Relaxed surfaces of MoRe2As7 (Cmce)

Miller indices refer to the conventional cell with roughly a = 8.8 Å, b = 12.4 Å, c = 12.4 Å. A slab's termination, or an adsorbate's site, needn't be the most stable one. Unless it was free, the lattice is the bulk crystal's, which may come from another functional.

A (113) slab (56 As, 8 Mo and 16 Re atoms), relaxed in RPBE:
80
Lattice="7.6994 0 0 -0.0713 25.1602 0 0 0 21.8459" pbc="T T F"
As 0.868 3.603 7.202
As 0.72 16.045 7.165
As 7.235 12.5 7.401
As 7.222 25.029 7.382
As 6.5 4.597 8.044
As 6.412 17.154 8.084
As 6.522 8.007 8.303
As 6.493 20.568 8.289
As 4.323 1.928 8.461
Mo 6.848 2.086 8.534
Mo 4.55 6.35 8.486
As 4.32 10.637 8.527
As 4.288 14.542 8.472
As 4.293 23.237 8.525
Re 6.757 14.654 8.606
Re 4.559 18.926 8.58
As 1.956 18.954 8.607
As 1.919 6.373 8.671
Re 6.797 10.472 8.74
Re 6.774 23.027 8.715
As 3.452 4.187 9.546
As 3.435 16.791 9.541
As 3.401 8.454 9.618
As 3.39 21.032 9.582
Re 0.828 4.159 9.732
Mo 0.794 16.742 9.69
Re 3.459 0.008 9.788
As 5.985 0.002 9.753
Re 0.804 8.449 9.831
Mo 3.363 12.585 9.79
As 5.899 12.587 9.773
Re 0.797 21.021 9.812
As 1.3 1.54 9.943
As 1.267 10.98 9.969
As 1.252 14.154 9.956
As 1.256 23.555 9.97
As 6.407 3.138 10.821
As 5.123 6.319 10.923
As 7.662 6.275 10.923
As 6.378 15.758 10.859
As 7.614 18.865 10.872
As 6.378 9.457 11.025
As 5.1 18.89 10.974
As 6.335 21.997 10.987
As 3.818 1.615 11.877
As 3.785 11.055 11.903
As 3.758 14.2 11.876
As 3.762 23.601 11.89
Re 4.282 4.146 12.015
Re 4.217 16.734 12.034
Mo 1.722 0.01 12.056
As 6.886 0.008 12.073
Re 4.257 8.436 12.114
Re 1.626 12.587 12.058
As 6.8 12.593 12.093
As 1.685 4.141 12.228
Mo 4.22 21.013 12.156
As 1.633 8.408 12.3
As 1.624 16.723 12.264
As 1.58 20.964 12.305
Re 5.988 2.123 13.106
Re 5.94 14.728 13.131
As 3.166 6.222 13.175
As 3.058 18.801 13.239
Re 5.956 23.102 13.24
As 0.765 1.958 13.319
Mo 5.937 10.509 13.312
As 0.722 14.519 13.321
Re 0.455 18.829 13.266
Mo 0.536 6.245 13.36
As 0.763 10.667 13.385
As 0.726 23.213 13.374
As 6.263 4.588 13.543
As 6.221 17.187 13.557
As 6.285 7.998 13.802
As 6.301 20.601 13.762
As 5.55 0.095 14.445
As 5.491 12.726 14.464
As 4.217 8.991 14.644
As 4.295 21.711 14.681

A (113) slab with H added as an adsorbate (56 As, 1 H, 8 Mo and 16 Re atoms), relaxed in RPBE with the first 44 atoms held:
81
Lattice="7.6994 0 0 -0.0713 25.1602 0 0 0 21.8459" pbc="T T F"
As 0.72 16.045 5.915
As 0.868 3.603 5.952
As 7.222 25.029 6.132
As 7.235 12.5 6.151
As 6.5 4.597 6.794
As 6.412 17.154 6.834
As 6.493 20.568 7.039
As 6.522 8.007 7.053
As 4.323 1.928 7.211
Mo 4.55 6.35 7.236
As 4.288 14.542 7.222
Mo 6.848 2.086 7.284
As 4.32 10.637 7.277
Re 4.559 18.926 7.33
As 4.293 23.237 7.275
As 1.919 6.373 7.421
Re 6.757 14.654 7.356
As 1.956 18.954 7.357
Re 6.797 10.472 7.49
Re 6.774 23.027 7.465
As 3.452 4.187 8.296
As 3.435 16.791 8.291
As 3.39 21.032 8.332
As 3.401 8.454 8.368
Mo 0.794 16.742 8.44
Re 3.459 0.008 8.538
As 5.985 0.002 8.503
Re 0.828 4.159 8.482
Mo 3.363 12.585 8.54
As 5.899 12.587 8.523
Re 0.804 8.449 8.581
Re 0.797 21.021 8.562
As 1.3 1.54 8.693
As 1.267 10.98 8.719
As 1.252 14.154 8.706
As 1.256 23.555 8.72
As 6.407 3.138 9.571
As 6.378 15.758 9.609
As 7.614 18.865 9.622
As 5.123 6.319 9.673
As 7.662 6.275 9.673
As 5.1 18.89 9.724
As 6.335 21.997 9.737
As 6.378 9.457 9.775
As 3.816 1.613 10.626
As 3.773 14.182 10.626
As 3.752 23.598 10.642
As 3.788 11.051 10.656
Mo 1.719 0.007 10.811
As 6.882 0.008 10.824
Re 4.277 4.147 10.765
Re 1.632 12.579 10.808
As 6.806 12.584 10.838
Re 4.238 16.717 10.788
Re 4.257 8.435 10.866
Mo 4.19 21 10.883
As 1.681 4.135 10.981
As 1.649 16.654 11.024
As 1.566 20.96 11.038
As 1.631 8.409 11.05
Re 5.986 2.123 11.853
As 3.161 6.22 11.923
Re 5.947 14.714 11.883
As 3.103 18.797 11.905
Re 5.939 23.095 11.984
As 0.765 1.954 12.077
Mo 0.532 6.244 12.11
Mo 5.941 10.506 12.063
As 0.767 10.663 12.141
As 0.732 14.491 12.092
Re 0.553 18.757 12.063
As 0.707 23.195 12.111
As 6.259 4.587 12.294
As 6.245 17.161 12.356
As 6.203 20.551 12.447
As 6.287 8 12.554
As 5.55 0.095 13.191
As 5.515 12.72 13.229
As 4.212 8.985 13.395
H 0.828 19.736 13.403
As 4.321 21.73 13.458

A (113) slab with H added as an adsorbate (56 As, 1 H, 8 Mo and 16 Re atoms), relaxed in RPBE with the first 44 atoms held:
81
Lattice="7.6994 0 0 -0.0713 25.1602 0 0 0 21.8459" pbc="T T F"
As 0.72 16.045 5.915
As 0.868 3.603 5.952
As 7.222 25.029 6.132
As 7.235 12.5 6.151
As 6.5 4.597 6.794
As 6.412 17.154 6.834
As 6.493 20.568 7.039
As 6.522 8.007 7.053
As 4.323 1.928 7.211
Mo 4.55 6.35 7.236
As 4.288 14.542 7.222
Mo 6.848 2.086 7.284
As 4.32 10.637 7.277
Re 4.559 18.926 7.33
As 4.293 23.237 7.275
As 1.919 6.373 7.421
Re 6.757 14.654 7.356
As 1.956 18.954 7.357
Re 6.797 10.472 7.49
Re 6.774 23.027 7.465
As 3.452 4.187 8.296
As 3.435 16.791 8.291
As 3.39 21.032 8.332
As 3.401 8.454 8.368
Mo 0.794 16.742 8.44
Re 3.459 0.008 8.538
As 5.985 0.002 8.503
Re 0.828 4.159 8.482
Mo 3.363 12.585 8.54
As 5.899 12.587 8.523
Re 0.804 8.449 8.581
Re 0.797 21.021 8.562
As 1.3 1.54 8.693
As 1.267 10.98 8.719
As 1.252 14.154 8.706
As 1.256 23.555 8.72
As 6.407 3.138 9.571
As 6.378 15.758 9.609
As 7.614 18.865 9.622
As 5.123 6.319 9.673
As 7.662 6.275 9.673
As 5.1 18.89 9.724
As 6.335 21.997 9.737
As 6.378 9.457 9.775
As 3.827 1.604 10.63
As 3.756 14.198 10.626
As 3.767 23.597 10.642
As 3.779 11.044 10.659
Mo 1.727 0.004 10.803
As 6.89 0.001 10.818
Re 4.287 4.138 10.768
Re 1.627 12.581 10.813
As 6.797 12.591 10.843
Re 4.214 16.733 10.785
Re 4.24 8.427 10.851
Mo 4.219 21.012 10.906
As 1.695 4.099 10.986
As 1.625 8.411 11.036
As 1.62 16.72 11.017
As 1.577 20.963 11.057
Re 5.992 2.105 11.861
As 3.178 6.232 11.866
Re 5.937 14.729 11.878
Re 0.451 18.827 12.017
As 3.052 18.801 11.991
Re 5.959 23.099 11.991
As 0.773 1.939 12.079
Mo 5.945 10.495 12.063
As 0.77 10.648 12.13
As 0.721 14.512 12.076
As 0.73 23.207 12.126
Mo 0.6 6.215 12.157
As 6.247 4.563 12.33
As 6.217 17.185 12.312
As 6.251 7.959 12.481
As 6.302 20.603 12.512
As 5.559 0.091 13.212
As 5.507 12.713 13.205
H 0.95 7.321 13.439
As 4.257 8.987 13.412
As 4.288 21.713 13.428

A (113) slab with H added as an adsorbate (56 As, 1 H, 8 Mo and 16 Re atoms), relaxed in RPBE with the first 44 atoms held:
81
Lattice="7.6994 0 0 -0.0713 25.1602 0 0 0 21.8459" pbc="T T F"
As 0.72 16.045 5.915
As 0.868 3.603 5.952
As 7.222 25.029 6.132
As 7.235 12.5 6.151
As 6.5 4.597 6.794
As 6.412 17.154 6.834
As 6.493 20.568 7.039
As 6.522 8.007 7.053
As 4.323 1.928 7.211
Mo 4.55 6.35 7.236
As 4.288 14.542 7.222
Mo 6.848 2.086 7.284
As 4.32 10.637 7.277
Re 4.559 18.926 7.33
As 4.293 23.237 7.275
As 1.919 6.373 7.421
Re 6.757 14.654 7.356
As 1.956 18.954 7.357
Re 6.797 10.472 7.49
Re 6.774 23.027 7.465
As 3.452 4.187 8.296
As 3.435 16.791 8.291
As 3.39 21.032 8.332
As 3.401 8.454 8.368
Mo 0.794 16.742 8.44
Re 3.459 0.008 8.538
As 5.985 0.002 8.503
Re 0.828 4.159 8.482
Mo 3.363 12.585 8.54
As 5.899 12.587 8.523
Re 0.804 8.449 8.581
Re 0.797 21.021 8.562
As 1.3 1.54 8.693
As 1.267 10.98 8.719
As 1.252 14.154 8.706
As 1.256 23.555 8.72
As 6.407 3.138 9.571
As 6.378 15.758 9.609
As 7.614 18.865 9.622
As 5.123 6.319 9.673
As 7.662 6.275 9.673
As 5.1 18.89 9.724
As 6.335 21.997 9.737
As 6.378 9.457 9.775
As 3.816 1.614 10.626
As 3.793 11.033 10.637
As 3.774 14.216 10.602
As 3.762 23.601 10.64
Mo 1.722 0.008 10.805
As 6.885 0.006 10.822
Re 4.279 4.145 10.763
Re 4.218 16.746 10.786
Re 4.245 8.424 10.864
Re 1.666 12.584 10.86
As 6.829 12.567 10.866
Mo 4.219 21.016 10.908
As 1.681 4.138 10.978
As 1.622 8.399 11.045
As 1.638 16.782 10.989
As 1.577 20.972 11.06
Re 5.985 2.119 11.853
As 3.165 6.217 11.925
Re 5.939 14.732 11.868
Mo 5.922 10.493 12.048
As 0.674 14.599 12.007
Re 0.45 18.844 12.021
As 3.063 18.816 12.017
Re 5.956 23.101 11.989
As 0.764 1.955 12.071
Mo 0.529 6.239 12.114
As 0.726 23.215 12.129
As 0.735 10.595 12.189
As 6.259 4.584 12.294
As 6.21 17.198 12.32
H 2.284 12.623 12.413
As 6.262 7.981 12.534
As 6.302 20.607 12.517
As 5.548 0.095 13.197
As 5.452 12.723 13.196
As 4.205 8.986 13.405
As 4.289 21.713 13.43

A (110) slab (28 As, 4 Mo and 8 Re atoms), relaxed in RPBE:
40
Lattice="7.6994 0 0 0 12.5579 0 0 0 21.8695" pbc="T T F"
As 4.168 1.966 7.19
As 5.51 6.366 7.35
As 6.404 1.698 8.05
As 6.322 10.843 8.232
As 0.76 4.372 8.545
As 3.096 12.511 8.491
Mo 5.95 4.194 8.573
As 0.768 8.21 8.568
Re 0.514 12.502 8.573
Re 6.001 8.374 8.695
As 1.649 2.075 9.622
As 1.643 10.412 9.611
Mo 4.278 10.433 9.728
Re 4.277 2.147 9.762
Re 1.661 6.287 9.846
As 6.826 6.254 9.771
As 3.812 4.735 9.943
As 3.797 7.876 9.932
As 5.138 0.015 10.912
As 6.39 3.134 10.887
As 6.395 9.424 10.983
As 7.647 12.542 10.958
As 1.288 4.682 11.937
As 1.273 7.823 11.927
Re 3.425 6.271 12.023
Mo 0.808 2.125 12.141
As 5.959 6.304 12.098
Re 0.808 10.411 12.108
As 3.436 10.483 12.248
As 3.443 2.145 12.258
Re 6.783 4.184 13.174
Re 4.571 0.056 13.296
As 4.318 4.348 13.301
As 4.325 8.186 13.324
Mo 6.835 8.364 13.297
As 1.99 0.046 13.378
As 6.463 1.715 13.637
As 6.381 10.86 13.819
As 7.275 6.192 14.52
As 0.917 10.592 14.68

A (110) slab with H added as an adsorbate (28 As, 1 H, 4 Mo and 8 Re atoms), relaxed in RPBE with the first 22 atoms held:
41
Lattice="7.6994 0 0 0 12.5579 0 0 0 21.8695" pbc="T T F"
As 4.168 1.966 5.94
As 5.51 6.366 6.1
As 6.404 1.698 6.8
As 6.322 10.843 6.982
As 3.096 12.511 7.241
Mo 5.95 4.194 7.323
As 0.76 4.372 7.295
As 0.768 8.21 7.318
Re 0.514 12.502 7.323
Re 6.001 8.374 7.445
As 1.649 2.075 8.372
As 1.643 10.412 8.361
Re 4.277 2.147 8.512
As 6.826 6.254 8.521
Mo 4.278 10.433 8.478
Re 1.661 6.287 8.596
As 3.812 4.735 8.693
As 3.797 7.876 8.682
As 6.39 3.134 9.637
As 5.138 0.015 9.662
As 6.395 9.424 9.733
As 7.647 12.542 9.708
As 1.281 4.694 10.685
As 1.28 7.834 10.687
Re 3.423 6.279 10.775
As 5.958 6.313 10.842
Re 0.816 10.418 10.843
Mo 0.794 2.136 10.898
As 3.42 10.498 10.949
As 3.43 2.19 11.03
Re 6.783 4.205 11.927
Mo 6.834 8.37 12.041
As 1.948 0.066 12.126
Re 4.533 0.105 12.108
As 4.317 4.372 12.069
As 4.324 8.215 12.059
As 6.466 1.743 12.43
As 6.454 10.903 12.487
As 7.278 6.202 13.279
H 4.179 11.623 13.381
As 0.933 10.713 13.464

A (110) slab with H added as an adsorbate (28 As, 1 H, 4 Mo and 8 Re atoms), relaxed in RPBE with the first 22 atoms held:
41
Lattice="7.6994 0 0 0 12.5579 0 0 0 21.8695" pbc="T T F"
As 4.168 1.966 5.94
As 5.51 6.366 6.1
As 6.404 1.698 6.8
As 6.322 10.843 6.982
As 3.096 12.511 7.241
Mo 5.95 4.194 7.323
As 0.76 4.372 7.295
As 0.768 8.21 7.318
Re 0.514 12.502 7.323
Re 6.001 8.374 7.445
As 1.649 2.075 8.372
As 1.643 10.412 8.361
Re 4.277 2.147 8.512
As 6.826 6.254 8.521
Mo 4.278 10.433 8.478
Re 1.661 6.287 8.596
As 3.812 4.735 8.693
As 3.797 7.876 8.682
As 6.39 3.134 9.637
As 5.138 0.015 9.662
As 6.395 9.424 9.733
As 7.647 12.542 9.708
As 1.268 4.665 10.659
As 1.26 7.841 10.658
Re 3.393 6.279 10.827
Mo 0.805 2.113 10.893
As 5.938 6.316 10.866
Re 0.813 10.424 10.858
As 3.427 2.087 10.989
As 3.433 10.507 10.985
Re 6.789 4.178 11.915
As 4.356 4.257 12.007
Mo 6.842 8.379 12.036
Re 4.576 0.05 12.051
As 4.347 8.281 12.094
As 1.983 0.041 12.183
As 6.473 1.713 12.406
H 2.862 6.266 12.417
As 6.396 10.87 12.546
As 7.289 6.196 13.257
As 0.909 10.545 13.444
